Relaxed structures: Fm-3m CaF2(110) on P63/mmc CuAlO2(10-10)

3 cells of CaF2(110) on 2 of CuAlO2(10-10), with [001] along [1-210]; the film is strained by +4.4% and −1.9% in the plane and −0.4% along its normal. The learned potential PET-MAD placed the film on the substrate, for up to three pairs of terminations. DFT then relaxed up to 6 Å on each side of the interface, with the rest of the substrate held and the rest of the film rigid, and the same atoms of each slab alone.

The interface (32 Al, 30 Ca, 32 Cu, 60 F and 64 O atoms), relaxed in r2SCAN+rVV10:
218
Lattice="5.667 0 0 0 11.297 0 0 0 51.2" pbc="T T F"
O 0 0.961 6.683
O 2.833 0.961 6.683
Cu 0 2.819 6.654
Cu 2.834 2.819 6.654
O 2.831 4.678 6.684
O 5.665 4.678 6.684
Al 1.416 0.203 7.502
Al 4.25 0.203 7.502
Al 1.415 5.437 7.501
Al 4.249 5.437 7.501
O 2.831 6.596 8.211
O 5.665 6.596 8.211
O 2.833 10.343 8.213
O 5.666 10.343 8.213
Cu 2.831 8.469 8.311
Cu 5.665 8.469 8.311
O 1.417 0.965 9.189
O 4.251 0.965 9.189
Cu 1.416 2.822 9.187
Cu 4.249 2.822 9.187
O 1.416 4.679 9.189
O 4.249 4.679 9.189
Al 2.833 5.67 9.947
Al 5.666 5.67 9.947
Al 0 11.273 9.948
Al 2.833 11.273 9.948
O 1.416 6.624 10.76
O 4.25 6.624 10.76
Cu 1.418 8.472 10.752
Cu 4.251 8.472 10.752
O 1.417 10.319 10.761
O 4.251 10.319 10.761
O 0 0.956 11.593
O 2.834 0.956 11.593
Cu 0.001 2.824 11.59
Cu 2.834 2.824 11.59
O 2.833 4.691 11.593
O 5.666 4.691 11.593
Al 1.417 0 12.41
Al 4.25 0 12.41
Al 1.417 5.649 12.41
Al 4.25 5.649 12.41
O 0 6.611 13.228
O 2.834 6.611 13.228
Cu 0 8.473 13.228
Cu 2.834 8.473 13.228
O 0 10.334 13.228
O 2.834 10.334 13.228
O 1.417 0.963 14.046
O 4.25 0.963 14.046
Cu 1.417 2.824 14.046
Cu 4.25 2.824 14.046
O 1.417 4.686 14.046
O 4.25 4.686 14.046
Al 0 0 14.864
Al 2.834 0 14.864
Al 0 5.649 14.864
Al 2.834 5.649 14.864
O 1.417 6.611 15.682
O 4.25 6.611 15.682
Cu 1.417 8.473 15.682
Cu 4.25 8.473 15.682
O 1.417 10.334 15.682
O 4.25 10.334 15.682
O 0 0.963 16.5
O 2.834 0.963 16.5
Cu 0 2.824 16.5
Cu 2.834 2.824 16.5
O 0 4.686 16.5
O 2.834 4.686 16.5
Al 1.417 0 17.318
Al 4.25 0 17.318
Al 1.417 5.649 17.318
Al 4.25 5.649 17.318
O 0 6.611 18.136
O 2.834 6.611 18.136
Cu 0 8.473 18.136
Cu 2.834 8.473 18.136
O 0 10.334 18.136
O 2.834 10.334 18.136
O 1.417 0.963 18.953
O 4.25 0.963 18.953
Cu 1.417 2.824 18.953
Cu 4.25 2.824 18.953
O 1.417 4.686 18.953
O 4.25 4.686 18.953
Al 0 0 19.772
Al 2.834 0 19.772
Al 0 5.649 19.772
Al 2.834 5.649 19.772
O 1.42 6.612 20.576
O 4.247 6.613 20.58
Cu 1.424 8.48 20.592
Cu 4.25 8.48 20.597
O 1.42 10.344 20.599
O 4.257 10.343 20.603
O 0.009 0.976 21.429
O 2.843 0.974 21.434
Cu 0.008 2.823 21.392
Cu 2.835 2.817 21.398
O 2.835 4.667 21.399
O 5.664 4.675 21.398
Al 1.421 5.635 22.202
Al 4.243 5.643 22.211
Al 1.425 0.014 22.266
Al 4.271 0.009 22.274
O 0.003 6.631 22.954
O 2.826 6.585 23.007
Cu 0.048 8.508 22.969
Cu 2.815 8.47 23.009
O 2.845 10.354 23.044
O 0.026 10.37 23.068
Cu 1.398 2.817 23.823
Cu 4.287 2.824 23.771
O 1.383 4.666 23.876
O 4.278 4.667 23.892
O 1.432 0.976 23.982
O 4.272 0.993 23.978
Al 0.02 5.814 24.597
Al 2.8 5.647 24.688
Al 2.845 11.247 24.731
Al 0.059 11.251 24.851
Cu 4.324 8.444 25.111
Cu 1.408 8.437 25.335
O 1.408 6.583 25.447
O 4.248 6.601 25.364
O 4.284 10.278 25.403
O 1.487 10.282 25.538
F 2.827 4.546 26.252
F 2.871 0.919 26.458
F 5.608 1.073 26.522
Ca 4.022 2.747 26.892
F 5.279 4.588 27.278
Ca 3.403 10.054 27.397
Ca 3.733 6.439 27.497
F 4.926 8.354 27.611
F 2.31 8.185 27.72
F 2.186 2.69 28.869
Ca 0.734 0.862 29.042
F 4.951 2.587 29.037
F 4.864 10.483 29.12
Ca 0.739 4.482 29.202
F 2.266 6.123 29.215
Ca 0.726 8.329 29.209
F 2.024 10.344 29.205
F 5.111 6.378 29.36
F 2.145 0.863 31.024
Ca 3.578 2.649 31.034
F 5.034 0.833 31.083
F 2.147 4.455 31.116
F 4.995 4.469 31.075
Ca 3.581 6.404 31.103
F 2.179 8.303 31.051
F 4.976 8.389 31.076
Ca 3.57 10.256 31.067
Ca 0.742 0.785 32.976
F 2.167 2.668 32.975
F 4.984 2.667 32.976
Ca 0.742 4.551 32.976
F 2.167 6.433 32.975
F 4.984 6.433 32.976
Ca 0.742 8.317 32.976
F 2.167 10.199 32.975
F 4.984 10.199 32.976
F 2.151 0.784 34.887
F 5.001 0.785 34.887
Ca 3.576 2.668 34.887
F 2.151 4.55 34.887
F 5.001 4.551 34.887
Ca 3.576 6.434 34.887
F 2.151 8.316 34.887
F 5.001 8.316 34.887
Ca 3.576 10.199 34.887
Ca 0.742 0.785 36.798
F 2.167 2.668 36.798
F 4.984 2.667 36.799
Ca 0.742 4.551 36.798
F 2.167 6.433 36.798
F 4.984 6.433 36.799
Ca 0.742 8.317 36.798
F 2.167 10.199 36.798
F 4.984 10.199 36.799
F 2.151 0.784 38.71
F 5.001 0.785 38.709
Ca 3.576 2.668 38.709
F 2.151 4.55 38.71
F 5.001 4.551 38.709
Ca 3.576 6.434 38.709
F 2.151 8.316 38.71
F 5.001 8.316 38.709
Ca 3.576 10.199 38.709
Ca 0.743 0.785 40.59
F 2.169 2.666 40.629
F 4.988 2.667 40.629
Ca 0.743 4.551 40.59
F 2.169 6.432 40.629
F 4.988 6.432 40.629
Ca 0.743 8.316 40.59
F 2.169 10.198 40.629
F 4.988 10.198 40.629
F 2.16 0.783 42.503
F 4.985 0.782 42.505
F 2.16 4.549 42.503
F 4.985 4.548 42.505
F 2.16 8.315 42.503
F 4.985 8.314 42.505
Ca 3.574 2.666 42.626
Ca 3.574 6.432 42.626
Ca 3.574 10.197 42.626
Ca 0.742 0.782 44.253
Ca 0.742 4.548 44.253
Ca 0.742 8.314 44.253
F 2.066 2.666 44.457
F 5.086 2.664 44.463
F 2.066 6.432 44.457
F 5.086 6.43 44.463
F 2.066 10.197 44.457
F 5.086 10.196 44.463

The strained slab of Fm-3m CaF2(110) alone (30 Ca and 60 F atoms), relaxed in r2SCAN+rVV10:
90
Lattice="5.667 0 0 0 11.297 0 0 0 30.72" pbc="T T F"
F 2.326 0.789 6.762
F 4.982 0.789 6.764
F 2.327 4.554 6.764
F 4.981 4.554 6.764
F 2.326 8.32 6.764
F 4.982 8.32 6.764
Ca 3.654 2.671 6.951
Ca 3.654 6.437 6.951
Ca 3.654 10.203 6.951
Ca 0.82 0.789 8.588
Ca 0.821 4.555 8.588
Ca 0.821 8.321 8.588
F 2.231 2.672 8.705
F 5.075 2.672 8.705
F 2.232 6.438 8.705
F 5.076 6.438 8.705
F 2.232 10.204 8.704
F 5.076 10.203 8.705
F 2.233 0.79 10.581
F 5.077 0.79 10.581
Ca 3.654 2.673 10.619
F 2.231 4.555 10.58
F 5.076 4.556 10.581
Ca 3.654 6.439 10.619
F 2.232 8.321 10.581
F 5.076 8.321 10.581
Ca 3.654 10.204 10.619
Ca 0.821 0.791 12.495
F 2.245 2.674 12.494
F 5.062 2.673 12.495
Ca 0.821 4.556 12.495
F 2.245 6.439 12.494
F 5.062 6.439 12.495
Ca 0.821 8.322 12.495
F 2.245 10.205 12.494
F 5.062 10.204 12.495
F 2.229 0.79 14.406
F 5.079 0.791 14.405
Ca 3.654 2.674 14.406
F 2.229 4.556 14.406
F 5.079 4.556 14.405
Ca 3.654 6.439 14.406
F 2.229 8.321 14.406
F 5.079 8.322 14.405
Ca 3.654 10.205 14.406
Ca 0.821 0.791 16.317
F 2.245 2.674 16.317
F 5.062 2.673 16.317
Ca 0.821 4.556 16.317
F 2.245 6.439 16.317
F 5.062 6.439 16.317
Ca 0.821 8.322 16.317
F 2.245 10.205 16.317
F 5.062 10.204 16.317
F 2.229 0.79 18.229
F 5.079 0.791 18.228
Ca 3.654 2.674 18.228
F 2.229 4.556 18.229
F 5.079 4.556 18.228
Ca 3.654 6.439 18.228
F 2.229 8.321 18.229
F 5.079 8.322 18.228
Ca 3.654 10.205 18.228
Ca 0.821 0.791 20.109
F 2.247 2.672 20.148
F 5.066 2.672 20.148
Ca 0.821 4.556 20.109
F 2.247 6.438 20.148
F 5.066 6.438 20.148
Ca 0.821 8.322 20.109
F 2.247 10.203 20.148
F 5.066 10.204 20.148
F 2.238 0.789 22.022
F 5.063 0.788 22.023
F 2.238 4.554 22.022
F 5.063 4.554 22.023
F 2.238 8.32 22.022
F 5.063 8.319 22.023
Ca 3.652 2.671 22.145
Ca 3.652 6.437 22.145
Ca 3.652 10.203 22.145
Ca 0.82 0.788 23.772
Ca 0.82 4.554 23.772
Ca 0.82 8.319 23.772
F 2.144 2.671 23.976
F 5.164 2.67 23.981
F 2.144 6.437 23.976
F 5.164 6.436 23.981
F 2.144 10.203 23.976
F 5.164 10.201 23.981
